Relaxed structures: In0.625Al0.1875Ga0.1875As/AlAs0.625Sb0.375 on InP(001)

Each layer is strained to the substrate's lattice, and an alloy is one quasirandom cell.

A superlattice of the two layers (Al29As41Ga4In15Sb7), relaxed in r2SCAN:
96
Lattice="8.3226 0 0 0 8.3226 0 0 0 35.3187" pbc="T T T"
Al 4.175 0.083 0.701
Ga 4.176 4.105 0.699
In 8.299 4.168 0.681
In 8.298 8.315 0.663
As 2.177 0.033 2.111
As 2.18 4.131 2.121
As 6.133 4.241 2.197
As 6.132 8.241 2.189
In 2.152 2.081 3.746
In 6.191 2.08 3.696
In 2.158 6.244 3.66
Al 6.166 6.243 3.658
As 8.222 6.243 5.019
As 8.31 2.081 5.2
As 4.264 6.251 5.256
As 4.2 2.081 5.401
Ga 4.201 4.207 6.699
In 8.285 4.217 6.691
Al 4.194 8.287 6.701
In 8.28 8.268 6.695
As 2.189 4.179 8.105
As 2.188 8.309 8.103
As 6.133 4.262 8.223
As 6.123 8.22 8.221
In 2.174 2.082 9.694
In 6.173 2.079 9.696
In 2.155 6.244 9.699
Ga 6.16 6.242 9.698
As 8.22 6.242 11.041
As 0.002 2.078 11.158
As 4.258 6.251 11.293
As 4.187 2.079 11.413
Ga 4.203 4.203 12.721
In 8.282 4.2 12.673
Al 4.2 8.289 12.734
In 8.279 8.281 12.682
As 2.168 4.192 14.099
As 2.169 8.29 14.109
As 6.154 4.265 14.234
As 6.148 8.213 14.244
In 2.13 2.085 15.656
In 6.2 2.083 15.701
In 2.109 6.235 15.727
Al 6.21 6.235 15.73
As 0.013 2.087 17.213
As 8.224 6.229 17.187
As 4.152 2.087 17.329
As 4.259 6.231 17.257
Al 8.308 0.005 18.541
Al 8.307 4.149 18.578
Al 4.175 8.305 18.619
Al 4.175 4.175 18.653
As 2.053 8.315 19.926
As 6.269 0.014 19.958
As 6.269 4.143 20.013
As 2.053 4.162 19.981
Al 2.066 2.05 21.348
Al 1.986 6.265 21.318
Al 6.337 6.265 21.324
Al 6.256 2.051 21.384
As 4.153 2.02 22.744
As 0.009 2.04 22.756
As 0.002 6.289 22.78
Sb 4.16 6.274 22.82
Al 0.003 4.157 24.057
Al 0.003 0.017 24.233
Al 4.158 4.013 24.177
Al 4.159 0.121 24.348
As 2.041 0.052 25.691
As 6.282 0.052 25.688
Sb 2.038 4.126 25.712
Sb 6.284 4.124 25.707
Al 2.072 6.363 27.127
Al 6.251 6.362 27.126
Al 1.955 1.974 27.251
Al 6.368 1.974 27.25
Sb 4.161 2.039 28.716
Sb 4.16 6.282 28.729
As 0 2.029 28.758
Sb 0.002 6.272 28.752
Al 0.002 4.038 30.211
Al 0.002 0.104 30.292
Al 4.159 4.148 30.286
Al 4.159 0.01 30.371
As 2.061 4.111 31.643
As 6.261 4.117 31.63
As 2.061 0.042 31.704
As 6.261 0.036 31.692
Al 1.99 6.224 32.974
Al 6.33 6.224 32.969
Al 2.107 2.091 33.13
Al 6.219 2.091 33.098
As 8.306 2.09 34.412
As 8.32 6.231 34.382
Sb 4.161 6.24 34.486
As 4.183 2.09 34.556
